Relaxed structures from a DFT study of the reaction C (adatom) + Sb (top layer) → C (top layer) + Sb (adatom) (incorporation of an adatom) on clean Si(001)-2×1, with its top layer of Sb

They can include metastable forms and reference structures, such as a clean host or a free molecule. Learned potentials proposed many of the starting structures, and made any amorphous part.

A slab (CH32Sb16Si96), relaxed in r2SCAN+rVV10 with the first 64 atoms held:
145
Lattice="15.3748 0 0 0 15.3748 0 0 0 25" pbc="T T F"
H 1.922 0.789 6
H 5.766 0.789 6
H 9.609 0.789 6
H 13.453 0.789 6
H 1.922 3.055 6
H 5.766 3.055 6
H 9.609 3.055 6
H 13.453 3.055 6
H 1.922 4.633 6
H 5.766 4.633 6
H 9.609 4.633 6
H 13.453 4.633 6
H 1.922 6.899 6
H 5.766 6.899 6
H 9.609 6.899 6
H 13.453 6.899 6
H 1.922 8.476 6
H 5.766 8.476 6
H 9.609 8.476 6
H 13.453 8.476 6
H 1.922 10.742 6
H 5.766 10.742 6
H 9.609 10.742 6
H 13.453 10.742 6
H 1.922 12.32 6
H 5.766 12.32 6
H 9.609 12.32 6
H 13.453 12.32 6
H 1.922 14.586 6
H 5.766 14.586 6
H 9.609 14.586 6
H 13.453 14.586 6
Si 1.922 1.922 6.968
Si 5.766 1.922 6.968
Si 9.609 1.922 6.968
Si 13.453 1.922 6.968
Si 1.922 5.766 6.968
Si 5.766 5.766 6.968
Si 9.609 5.766 6.968
Si 13.453 5.766 6.968
Si 1.922 9.609 6.968
Si 5.766 9.609 6.968
Si 9.609 9.609 6.968
Si 13.453 9.609 6.968
Si 1.922 13.453 6.968
Si 5.766 13.453 6.968
Si 9.609 13.453 6.968
Si 13.453 13.453 6.968
Si 0 1.922 8.327
Si 3.844 1.922 8.327
Si 7.687 1.922 8.327
Si 11.531 1.922 8.327
Si 0 5.766 8.327
Si 3.844 5.766 8.327
Si 7.687 5.766 8.327
Si 11.531 5.766 8.327
Si 0 9.609 8.327
Si 3.844 9.609 8.327
Si 7.687 9.609 8.327
Si 11.531 9.609 8.327
Si 0 13.453 8.327
Si 3.844 13.453 8.327
Si 7.687 13.453 8.327
Si 11.531 13.453 8.327
Si 7.668 0.002 9.689
Si 11.55 0.002 9.689
Si 3.871 3.845 9.682
Si 7.661 3.843 9.687
Si 11.558 3.843 9.687
Si 15.348 3.845 9.682
Si 3.867 7.691 9.676
Si 7.666 7.685 9.689
Si 11.552 7.685 9.689
Si 15.351 7.691 9.676
Si 3.873 11.531 9.684
Si 7.661 11.531 9.686
Si 11.558 11.532 9.686
Si 15.346 11.53 9.684
Si 3.866 15.371 9.676
Si 15.352 15.371 9.676
Si 9.609 0.016 11.003
Si 1.922 3.844 10.969
Si 9.609 3.842 10.98
Si 1.922 7.689 10.967
Si 9.609 7.668 10.999
Si 1.922 11.531 10.968
Si 9.609 11.538 10.977
Si 1.921 15.373 10.969
Si 5.764 3.848 11.111
Si 13.455 3.848 11.111
Si 5.757 7.699 11.098
Si 13.461 7.698 11.098
Si 5.766 11.531 11.116
Si 13.453 11.53 11.115
Si 5.758 15.358 11.095
Si 13.46 15.358 11.095
Si 1.922 1.921 12.288
Si 9.609 1.949 12.343
Si 9.609 5.739 12.336
Si 1.922 5.767 12.287
Si 1.922 9.609 12.289
Si 9.609 9.608 12.295
Si 1.922 13.451 12.29
Si 9.609 13.457 12.312
Si 5.735 1.903 12.476
Si 13.483 1.902 12.476
Si 5.752 5.787 12.489
Si 13.466 5.787 12.49
Si 5.765 9.608 12.513
Si 13.453 9.608 12.513
Si 13.452 13.45 12.513
Si 5.767 13.451 12.514
Si 0.112 1.919 13.742
Si 3.731 1.919 13.742
Si 7.737 1.854 13.739
Si 11.481 1.854 13.738
Si 0.109 5.769 13.737
Si 3.734 5.768 13.737
Si 7.753 5.797 13.745
Si 11.465 5.795 13.745
Si 0.109 9.609 13.742
Si 3.734 9.609 13.743
Si 7.796 9.61 13.747
Si 11.422 9.61 13.748
Si 0.109 13.453 13.741
Si 3.735 13.453 13.741
Si 7.788 13.465 13.762
Si 11.431 13.463 13.76
Sb 0.446 -0.001 15.426
Sb 3.398 -0.001 15.426
Sb 0.441 3.846 15.421
Sb 3.401 3.846 15.421
Sb 7.691 3.825 15.423
Sb 11.525 3.823 15.423
Sb 0.447 7.686 15.425
Sb 3.398 7.686 15.425
Sb 8.138 7.697 15.442
Sb 11.082 7.696 15.441
Sb 0.446 11.531 15.425
Sb 3.397 11.531 15.425
Sb 8.133 11.53 15.43
Sb 11.083 11.53 15.431
Sb 8.158 0.002 15.465
Sb 11.068 -0.001 15.462
C 9.607 3.064 15.697

A slab (CH32Sb16Si96), relaxed in r2SCAN+rVV10 with the first 64 atoms held:
145
Lattice="15.3748 0 0 0 15.3748 0 0 0 25" pbc="T T F"
H 1.922 0.789 6
H 5.766 0.789 6
H 9.609 0.789 6
H 13.453 0.789 6
H 1.922 3.055 6
H 5.766 3.055 6
H 9.609 3.055 6
H 13.453 3.055 6
H 1.922 4.633 6
H 5.766 4.633 6
H 9.609 4.633 6
H 13.453 4.633 6
H 1.922 6.899 6
H 5.766 6.899 6
H 9.609 6.899 6
H 13.453 6.899 6
H 1.922 8.476 6
H 5.766 8.476 6
H 9.609 8.476 6
H 13.453 8.476 6
H 1.922 10.742 6
H 5.766 10.742 6
H 9.609 10.742 6
H 13.453 10.742 6
H 1.922 12.32 6
H 5.766 12.32 6
H 9.609 12.32 6
H 13.453 12.32 6
H 1.922 14.586 6
H 5.766 14.586 6
H 9.609 14.586 6
H 13.453 14.586 6
Si 1.922 1.922 6.968
Si 5.766 1.922 6.968
Si 9.609 1.922 6.968
Si 13.453 1.922 6.968
Si 1.922 5.766 6.968
Si 5.766 5.766 6.968
Si 9.609 5.766 6.968
Si 13.453 5.766 6.968
Si 1.922 9.609 6.968
Si 5.766 9.609 6.968
Si 9.609 9.609 6.968
Si 13.453 9.609 6.968
Si 1.922 13.453 6.968
Si 5.766 13.453 6.968
Si 9.609 13.453 6.968
Si 13.453 13.453 6.968
Si 0 1.922 8.327
Si 3.844 1.922 8.327
Si 7.687 1.922 8.327
Si 11.531 1.922 8.327
Si 0 5.766 8.327
Si 3.844 5.766 8.327
Si 7.687 5.766 8.327
Si 11.531 5.766 8.327
Si 0 9.609 8.327
Si 3.844 9.609 8.327
Si 7.687 9.609 8.327
Si 11.531 9.609 8.327
Si 0 13.453 8.327
Si 3.844 13.453 8.327
Si 7.687 13.453 8.327
Si 11.531 13.453 8.327
Si 3.866 0.004 9.675
Si 15.353 0.004 9.676
Si 3.873 3.844 9.684
Si 7.661 3.843 9.686
Si 11.558 3.843 9.686
Si 15.345 3.844 9.684
Si 3.867 7.684 9.677
Si 7.666 7.69 9.689
Si 11.552 7.69 9.689
Si 15.351 7.684 9.676
Si 3.871 11.53 9.682
Si 7.661 11.532 9.686
Si 11.558 11.532 9.687
Si 15.347 11.53 9.682
Si 7.668 15.373 9.689
Si 11.551 15.373 9.689
Si 1.922 0.002 10.969
Si 1.922 3.844 10.968
Si 9.609 3.837 10.978
Si 1.922 7.686 10.967
Si 9.609 7.705 10.999
Si 1.922 11.531 10.969
Si 9.609 11.533 10.98
Si 9.609 15.359 11.003
Si 5.758 0.017 11.094
Si 13.461 0.017 11.095
Si 5.766 3.844 11.115
Si 13.453 3.844 11.116
Si 5.758 7.676 11.098
Si 13.461 7.676 11.098
Si 5.763 11.527 11.111
Si 13.455 11.527 11.111
Si 1.922 1.923 12.29
Si 9.61 1.917 12.312
Si 1.922 5.765 12.289
Si 9.609 5.766 12.296
Si 1.922 9.608 12.287
Si 9.61 9.636 12.335
Si 9.609 13.426 12.342
Si 1.922 13.454 12.288
Si 5.767 1.925 12.513
Si 13.451 1.924 12.514
Si 5.765 5.766 12.513
Si 13.453 5.766 12.513
Si 5.753 9.588 12.49
Si 13.467 9.588 12.489
Si 5.735 13.472 12.476
Si 13.484 13.472 12.476
Si 0.109 1.922 13.741
Si 3.735 1.922 13.741
Si 0.109 5.765 13.743
Si 3.734 5.765 13.743
Si 7.796 5.764 13.748
Si 11.422 5.764 13.748
Si 0.109 9.606 13.738
Si 3.735 9.606 13.737
Si 7.755 9.578 13.745
Si 11.465 9.576 13.744
Si 0.112 13.456 13.742
Si 3.731 13.455 13.742
Si 7.736 13.521 13.737
Si 11.481 13.52 13.738
Si 7.787 1.911 13.76
Si 11.431 1.909 13.763
Sb 0.446 0.001 15.426
Sb 3.398 0.001 15.427
Sb 0.446 3.843 15.426
Sb 3.397 3.843 15.426
Sb 8.134 3.844 15.431
Sb 11.085 3.844 15.431
Sb 0.447 7.688 15.425
Sb 3.397 7.688 15.425
Sb 8.137 7.678 15.442
Sb 11.081 7.677 15.441
Sb 0.441 11.529 15.421
Sb 3.403 11.529 15.421
Sb 11.529 11.549 15.421
Sb 7.697 11.551 15.421
Sb 8.15 0 15.463
Sb 11.062 15.371 15.465
C 9.614 12.314 15.696

A slab (CH32Sb16Si96), relaxed in r2SCAN+rVV10 with the first 64 atoms held:
145
Lattice="15.3748 0 0 0 15.3748 0 0 0 25" pbc="T T F"
H 1.922 0.789 6
H 5.766 0.789 6
H 9.609 0.789 6
H 13.453 0.789 6
H 1.922 3.055 6
H 5.766 3.055 6
H 9.609 3.055 6
H 13.453 3.055 6
H 1.922 4.633 6
H 5.766 4.633 6
H 9.609 4.633 6
H 13.453 4.633 6
H 1.922 6.899 6
H 5.766 6.899 6
H 9.609 6.899 6
H 13.453 6.899 6
H 1.922 8.476 6
H 5.766 8.476 6
H 9.609 8.476 6
H 13.453 8.476 6
H 1.922 10.742 6
H 5.766 10.742 6
H 9.609 10.742 6
H 13.453 10.742 6
H 1.922 12.32 6
H 5.766 12.32 6
H 9.609 12.32 6
H 13.453 12.32 6
H 1.922 14.586 6
H 5.766 14.586 6
H 9.609 14.586 6
H 13.453 14.586 6
Si 1.922 1.922 6.968
Si 5.766 1.922 6.968
Si 9.609 1.922 6.968
Si 13.453 1.922 6.968
Si 1.922 5.766 6.968
Si 5.766 5.766 6.968
Si 9.609 5.766 6.968
Si 13.453 5.766 6.968
Si 1.922 9.609 6.968
Si 5.766 9.609 6.968
Si 9.609 9.609 6.968
Si 13.453 9.609 6.968
Si 1.922 13.453 6.968
Si 5.766 13.453 6.968
Si 9.609 13.453 6.968
Si 13.453 13.453 6.968
Si 0 1.922 8.327
Si 3.844 1.922 8.327
Si 7.687 1.922 8.327
Si 11.531 1.922 8.327
Si 0 5.766 8.327
Si 3.844 5.766 8.327
Si 7.687 5.766 8.327
Si 11.531 5.766 8.327
Si 0 9.609 8.327
Si 3.844 9.609 8.327
Si 7.687 9.609 8.327
Si 11.531 9.609 8.327
Si 0 13.453 8.327
Si 3.844 13.453 8.327
Si 7.687 13.453 8.327
Si 11.531 13.453 8.327
Si 3.873 0.001 9.684
Si 7.661 -0.001 9.686
Si 11.558 -0.001 9.686
Si 15.345 0 9.684
Si 3.867 3.84 9.677
Si 7.666 3.846 9.689
Si 11.553 3.846 9.689
Si 15.351 3.84 9.676
Si 3.871 7.686 9.682
Si 7.661 7.688 9.686
Si 11.558 7.688 9.686
Si 15.347 7.686 9.682
Si 3.866 11.535 9.675
Si 7.668 11.529 9.689
Si 11.551 11.529 9.689
Si 15.353 11.535 9.676
Si 1.922 0 10.968
Si 1.922 3.842 10.967
Si 9.609 3.862 10.999
Si 1.922 7.687 10.969
Si 9.609 7.689 10.98
Si 1.922 11.533 10.969
Si 9.609 11.515 11.003
Si 9.609 15.368 10.978
Si 5.766 0.001 11.116
Si 13.453 0 11.116
Si 5.758 3.833 11.098
Si 13.461 3.832 11.098
Si 5.763 7.683 11.111
Si 13.455 7.683 11.111
Si 5.758 11.548 11.094
Si 13.461 11.548 11.094
Si 1.922 1.922 12.289
Si 9.609 1.922 12.296
Si 1.922 5.764 12.288
Si 9.609 5.792 12.335
Si 1.922 9.61 12.288
Si 9.609 9.582 12.342
Si 9.61 13.448 12.312
Si 1.922 13.454 12.29
Si 5.765 1.923 12.513
Si 13.453 1.922 12.513
Si 5.752 5.745 12.49
Si 13.467 5.745 12.49
Si 5.735 9.629 12.476
Si 13.484 9.629 12.476
Si 5.767 13.456 12.513
Si 13.451 13.455 12.514
Si 0.109 1.922 13.743
Si 3.734 1.922 13.743
Si 7.796 1.921 13.748
Si 11.422 1.92 13.748
Si 7.754 5.735 13.745
Si 11.465 5.733 13.744
Si 0.109 5.763 13.738
Si 3.735 5.762 13.738
Si 0.112 9.612 13.742
Si 3.732 9.612 13.742
Si 7.737 9.677 13.737
Si 11.481 9.677 13.737
Si 0.109 13.453 13.741
Si 3.735 13.453 13.741
Si 7.787 13.442 13.761
Si 11.431 13.441 13.762
Sb 0.446 0 15.426
Sb 3.398 0 15.425
Sb 8.134 0 15.431
Sb 11.085 0 15.431
Sb 0.446 3.845 15.425
Sb 3.397 3.844 15.425
Sb 8.137 3.834 15.442
Sb 11.081 3.834 15.441
Sb 0.441 7.686 15.421
Sb 3.403 7.685 15.421
Sb 7.694 7.708 15.421
Sb 11.526 7.707 15.421
Sb 0.446 11.532 15.426
Sb 3.398 11.532 15.427
Sb 8.153 11.53 15.463
Sb 11.063 11.528 15.464
C 9.611 8.473 15.697

A slab (CH32Sb16Si96), relaxed in r2SCAN+rVV10 with the first 64 atoms held:
145
Lattice="15.3748 0 0 0 15.3748 0 0 0 25" pbc="T T F"
H 1.922 0.789 6
H 5.766 0.789 6
H 9.609 0.789 6
H 13.453 0.789 6
H 1.922 3.055 6
H 5.766 3.055 6
H 9.609 3.055 6
H 13.453 3.055 6
H 1.922 4.633 6
H 5.766 4.633 6
H 9.609 4.633 6
H 13.453 4.633 6
H 1.922 6.899 6
H 5.766 6.899 6
H 9.609 6.899 6
H 13.453 6.899 6
H 1.922 8.476 6
H 5.766 8.476 6
H 9.609 8.476 6
H 13.453 8.476 6
H 1.922 10.742 6
H 5.766 10.742 6
H 9.609 10.742 6
H 13.453 10.742 6
H 1.922 12.32 6
H 5.766 12.32 6
H 9.609 12.32 6
H 13.453 12.32 6
H 1.922 14.586 6
H 5.766 14.586 6
H 9.609 14.586 6
H 13.453 14.586 6
Si 1.922 1.922 6.968
Si 5.766 1.922 6.968
Si 9.609 1.922 6.968
Si 13.453 1.922 6.968
Si 1.922 5.766 6.968
Si 5.766 5.766 6.968
Si 9.609 5.766 6.968
Si 13.453 5.766 6.968
Si 1.922 9.609 6.968
Si 5.766 9.609 6.968
Si 9.609 9.609 6.968
Si 13.453 9.609 6.968
Si 1.922 13.453 6.968
Si 5.766 13.453 6.968
Si 9.609 13.453 6.968
Si 13.453 13.453 6.968
Si 0 1.922 8.327
Si 3.844 1.922 8.327
Si 7.687 1.922 8.327
Si 11.531 1.922 8.327
Si 0 5.766 8.327
Si 3.844 5.766 8.327
Si 7.687 5.766 8.327
Si 11.531 5.766 8.327
Si 0 9.609 8.327
Si 3.844 9.609 8.327
Si 7.687 9.609 8.327
Si 11.531 9.609 8.327
Si 0 13.453 8.327
Si 3.844 13.453 8.327
Si 7.687 13.453 8.327
Si 11.531 13.453 8.327
Si 3.881 0.001 9.691
Si 7.665 0.002 9.694
Si 11.549 0.001 9.698
Si 15.347 0 9.685
Si 3.869 3.845 9.681
Si 7.655 3.841 9.673
Si 11.569 3.843 9.68
Si 15.345 3.847 9.689
Si 3.851 7.694 9.663
Si 7.663 7.685 9.68
Si 11.564 7.683 9.677
Si 15.35 7.688 9.679
Si 3.883 11.526 9.695
Si 7.65 11.533 9.681
Si 11.557 11.531 9.688
Si 15.347 11.53 9.687
Si 9.609 3.804 10.943
Si 1.925 0.002 10.97
Si 1.923 3.85 10.974
Si 1.919 7.69 10.971
Si 9.619 7.665 10.965
Si 1.926 11.529 10.972
Si 9.595 11.537 10.962
Si 9.601 15.371 11.009
Si 5.779 0.002 11.132
Si 13.453 0 11.118
Si 5.767 3.857 11.101
Si 13.451 3.856 11.129
Si 5.739 7.708 11.063
Si 13.46 7.693 11.101
Si 5.781 11.512 11.142
Si 13.452 11.528 11.121
Si 1.927 1.925 12.29
Si 9.608 1.933 12.327
Si 9.659 5.702 12.259
Si 1.934 5.772 12.296
Si 1.927 9.608 12.297
Si 9.6 9.608 12.257
Si 9.598 13.436 12.319
Si 1.923 13.454 12.29
Si 5.768 1.95 12.514
Si 13.463 1.925 12.517
Si 5.751 5.809 12.45
Si 13.462 5.795 12.519
Si 5.794 9.567 12.536
Si 13.455 9.598 12.511
Si 5.774 13.444 12.528
Si 13.451 13.452 12.519
Si 7.798 6.086 13.611
Si 0.119 1.929 13.748
Si 3.74 1.93 13.743
Si 0.12 5.78 13.748
Si 3.761 5.782 13.737
Si 11.426 5.797 13.742
Si 0.11 9.605 13.745
Si 3.748 9.6 13.744
Si 11.408 9.589 13.71
Si 0.111 13.455 13.745
Si 3.735 13.452 13.745
Si 11.443 1.932 13.765
Si 7.785 2.036 13.769
Si 7.844 9.349 13.771
Si 7.79 13.391 13.787
Si 11.421 13.438 13.759
C 8.309 7.672 14.515
Sb 10.46 7.704 15.253
Sb 0.454 0.003 15.428
Sb 3.405 0.004 15.425
Sb 8.135 0.033 15.436
Sb 0.47 3.855 15.428
Sb 3.429 3.858 15.421
Sb 0.456 7.694 15.434
Sb 3.425 7.683 15.44
Sb 8.153 11.371 15.437
Sb 0.45 11.531 15.425
Sb 3.401 11.527 15.424
Sb 11.1 11.487 15.423
Sb 11.079 15.373 15.436
Sb 11.241 3.88 15.454
Sb 8.339 3.889 15.644
Sb 7.222 6.561 16.144

A slab (CH32Sb16Si96), relaxed in r2SCAN+rVV10 with the first 64 atoms held:
145
Lattice="15.3748 0 0 0 15.3748 0 0 0 25" pbc="T T F"
H 1.922 0.789 6
H 5.766 0.789 6
H 9.609 0.789 6
H 13.453 0.789 6
H 1.922 3.055 6
H 5.766 3.055 6
H 9.609 3.055 6
H 13.453 3.055 6
H 1.922 4.633 6
H 5.766 4.633 6
H 9.609 4.633 6
H 13.453 4.633 6
H 1.922 6.899 6
H 5.766 6.899 6
H 9.609 6.899 6
H 13.453 6.899 6
H 1.922 8.476 6
H 5.766 8.476 6
H 9.609 8.476 6
H 13.453 8.476 6
H 1.922 10.742 6
H 5.766 10.742 6
H 9.609 10.742 6
H 13.453 10.742 6
H 1.922 12.32 6
H 5.766 12.32 6
H 9.609 12.32 6
H 13.453 12.32 6
H 1.922 14.586 6
H 5.766 14.586 6
H 9.609 14.586 6
H 13.453 14.586 6
Si 1.922 1.922 6.968
Si 5.766 1.922 6.968
Si 9.609 1.922 6.968
Si 13.453 1.922 6.968
Si 1.922 5.766 6.968
Si 5.766 5.766 6.968
Si 9.609 5.766 6.968
Si 13.453 5.766 6.968
Si 1.922 9.609 6.968
Si 5.766 9.609 6.968
Si 9.609 9.609 6.968
Si 13.453 9.609 6.968
Si 1.922 13.453 6.968
Si 5.766 13.453 6.968
Si 9.609 13.453 6.968
Si 13.453 13.453 6.968
Si 0 1.922 8.327
Si 3.844 1.922 8.327
Si 7.687 1.922 8.327
Si 11.531 1.922 8.327
Si 0 5.766 8.327
Si 3.844 5.766 8.327
Si 7.687 5.766 8.327
Si 11.531 5.766 8.327
Si 0 9.609 8.327
Si 3.844 9.609 8.327
Si 7.687 9.609 8.327
Si 11.531 9.609 8.327
Si 0 13.453 8.327
Si 3.844 13.453 8.327
Si 7.687 13.453 8.327
Si 11.531 13.453 8.327
Si 3.88 0 9.688
Si 7.676 0.005 9.701
Si 11.541 0.002 9.703
Si 3.878 3.846 9.689
Si 7.648 3.839 9.675
Si 11.569 3.84 9.677
Si 15.352 3.842 9.681
Si 3.847 7.695 9.657
Si 7.672 7.683 9.689
Si 11.552 7.685 9.677
Si 15.356 7.695 9.67
Si 3.879 11.527 9.693
Si 7.652 11.533 9.681
Si 11.566 11.534 9.679
Si 15.336 11.525 9.697
Si 15.353 15.371 9.68
Si 9.605 3.806 10.935
Si 9.614 11.554 10.947
Si 1.927 0.001 10.97
Si 9.606 0.022 11.045
Si 1.925 3.845 10.97
Si 9.626 7.642 10.996
Si 1.917 7.689 10.969
Si 1.921 11.53 10.971
Si 5.778 0 11.122
Si 13.459 3.841 11.109
Si 5.772 3.863 11.127
Si 5.731 7.718 11.053
Si 13.461 7.71 11.073
Si 5.776 11.519 11.138
Si 13.433 11.514 11.146
Si 13.457 15.356 11.101
Si 9.575 9.622 12.238
Si 1.932 1.924 12.292
Si 9.607 5.666 12.29
Si 1.913 5.768 12.29
Si 1.912 9.609 12.292
Si 9.595 13.44 12.323
Si 1.921 13.454 12.291
Si 9.615 1.976 12.367
Si 13.464 5.809 12.446
Si 5.779 1.929 12.513
Si 13.473 1.897 12.489
Si 5.729 5.843 12.46
Si 5.777 9.576 12.523
Si 5.771 13.448 12.527
Si 13.45 13.447 12.528
Si 13.422 9.568 12.557
Si 0.116 1.923 13.739
Si 3.749 1.929 13.74
Si 11.469 5.742 13.692
Si 0.09 5.771 13.729
Si 3.731 5.782 13.731
Si 7.744 6.103 13.671
Si 7.825 9.357 13.742
Si 3.731 9.6 13.739
Si 0.112 13.454 13.749
Si 3.734 13.454 13.745
Si 11.485 1.932 13.774
Si 7.774 2.019 13.802
Si 0.101 9.604 13.752
Si 11.34 9.603 13.77
Si 7.786 13.391 13.792
Si 11.418 13.435 13.766
C 8.301 7.686 14.354
Sb 10.264 7.55 15.193
Sb 0.453 0.006 15.428
Sb 3.403 0.006 15.425
Sb 8.132 0.018 15.449
Sb 11.078 0.002 15.448
Sb 0.446 3.852 15.417
Sb 3.428 3.856 15.413
Sb 12.012 3.878 15.397
Sb 7.453 4.101 15.4
Sb 0.439 7.678 15.426
Sb 3.379 7.686 15.429
Sb 8.113 11.366 15.436
Sb 0.448 11.53 15.431
Sb 3.399 11.526 15.422
Sb 11.057 11.5 15.469
Sb 9.745 4.768 16.842

A slab (CH32Sb16Si96), relaxed in r2SCAN+rVV10 with the first 64 atoms held:
145
Lattice="15.3748 0 0 0 15.3748 0 0 0 25" pbc="T T F"
H 1.922 0.789 6
H 5.766 0.789 6
H 9.609 0.789 6
H 13.453 0.789 6
H 1.922 3.055 6
H 5.766 3.055 6
H 9.609 3.055 6
H 13.453 3.055 6
H 1.922 4.633 6
H 5.766 4.633 6
H 9.609 4.633 6
H 13.453 4.633 6
H 1.922 6.899 6
H 5.766 6.899 6
H 9.609 6.899 6
H 13.453 6.899 6
H 1.922 8.476 6
H 5.766 8.476 6
H 9.609 8.476 6
H 13.453 8.476 6
H 1.922 10.742 6
H 5.766 10.742 6
H 9.609 10.742 6
H 13.453 10.742 6
H 1.922 12.32 6
H 5.766 12.32 6
H 9.609 12.32 6
H 13.453 12.32 6
H 1.922 14.586 6
H 5.766 14.586 6
H 9.609 14.586 6
H 13.453 14.586 6
Si 1.922 1.922 6.968
Si 5.766 1.922 6.968
Si 9.609 1.922 6.968
Si 13.453 1.922 6.968
Si 1.922 5.766 6.968
Si 5.766 5.766 6.968
Si 9.609 5.766 6.968
Si 13.453 5.766 6.968
Si 1.922 9.609 6.968
Si 5.766 9.609 6.968
Si 9.609 9.609 6.968
Si 13.453 9.609 6.968
Si 1.922 13.453 6.968
Si 5.766 13.453 6.968
Si 9.609 13.453 6.968
Si 13.453 13.453 6.968
Si 0 1.922 8.327
Si 3.844 1.922 8.327
Si 7.687 1.922 8.327
Si 11.531 1.922 8.327
Si 0 5.766 8.327
Si 3.844 5.766 8.327
Si 7.687 5.766 8.327
Si 11.531 5.766 8.327
Si 0 9.609 8.327
Si 3.844 9.609 8.327
Si 7.687 9.609 8.327
Si 11.531 9.609 8.327
Si 0 13.453 8.327
Si 3.844 13.453 8.327
Si 7.687 13.453 8.327
Si 11.531 13.453 8.327
Si 7.674 0.004 9.699
Si 11.539 0.003 9.702
Si 3.876 3.847 9.689
Si 7.646 3.841 9.677
Si 11.565 3.843 9.683
Si 15.345 3.846 9.686
Si 3.852 7.692 9.66
Si 7.675 7.684 9.686
Si 11.563 7.685 9.673
Si 15.358 7.692 9.672
Si 3.879 11.527 9.693
Si 7.65 11.534 9.68
Si 11.562 11.531 9.685
Si 15.339 11.527 9.693
Si 3.875 15.372 9.684
Si 15.354 15.37 9.676
Si 9.6 3.818 10.946
Si 1.925 0.001 10.97
Si 9.602 0.029 11.042
Si 1.922 3.845 10.971
Si 1.921 7.686 10.97
Si 9.635 7.654 10.981
Si 1.921 11.529 10.971
Si 9.602 11.555 10.955
Si 5.77 3.86 11.128
Si 13.452 3.85 11.123
Si 5.74 7.708 11.056
Si 13.466 7.704 11.08
Si 5.776 11.516 11.137
Si 13.442 11.518 11.138
Si 5.772 15.364 11.113
Si 13.46 15.356 11.093
Si 9.618 9.618 12.237
Si 1.926 1.923 12.293
Si 9.616 5.697 12.293
Si 1.919 5.766 12.293
Si 1.921 9.607 12.291
Si 9.6 13.449 12.323
Si 1.922 13.453 12.289
Si 9.604 1.982 12.372
Si 5.762 1.914 12.498
Si 13.474 1.893 12.48
Si 5.754 5.836 12.472
Si 13.457 5.815 12.483
Si 5.78 9.569 12.519
Si 13.439 9.578 12.535
Si 5.771 13.443 12.526
Si 13.452 13.451 12.521
Si 0.11 1.921 13.74
Si 3.743 1.926 13.74
Si 0.099 5.77 13.737
Si 3.742 5.775 13.733
Si 11.448 5.766 13.736
Si 7.773 6.038 13.71
Si 7.836 9.355 13.73
Si 0.109 9.601 13.747
Si 3.738 9.597 13.741
Si 0.112 13.453 13.746
Si 3.734 13.452 13.745
Si 11.489 1.928 13.758
Si 7.744 2.003 13.789
Si 11.38 9.579 13.75
Si 7.79 13.388 13.788
Si 11.424 13.448 13.765
C 8.363 7.678 14.345
Sb 10.381 7.635 15.244
Sb 0.45 0.003 15.427
Sb 3.4 0.004 15.425
Sb 8.132 0.015 15.45
Sb 11.075 0.014 15.445
Sb 0.44 3.846 15.42
Sb 3.422 3.852 15.417
Sb 11.961 3.863 15.394
Sb 7.357 4.054 15.393
Sb 0.449 7.681 15.429
Sb 3.388 7.681 15.429
Sb 8.157 11.357 15.426
Sb 0.45 11.528 15.426
Sb 3.401 11.525 15.422
Sb 11.096 11.497 15.439
Sb 9.662 4.167 17.007
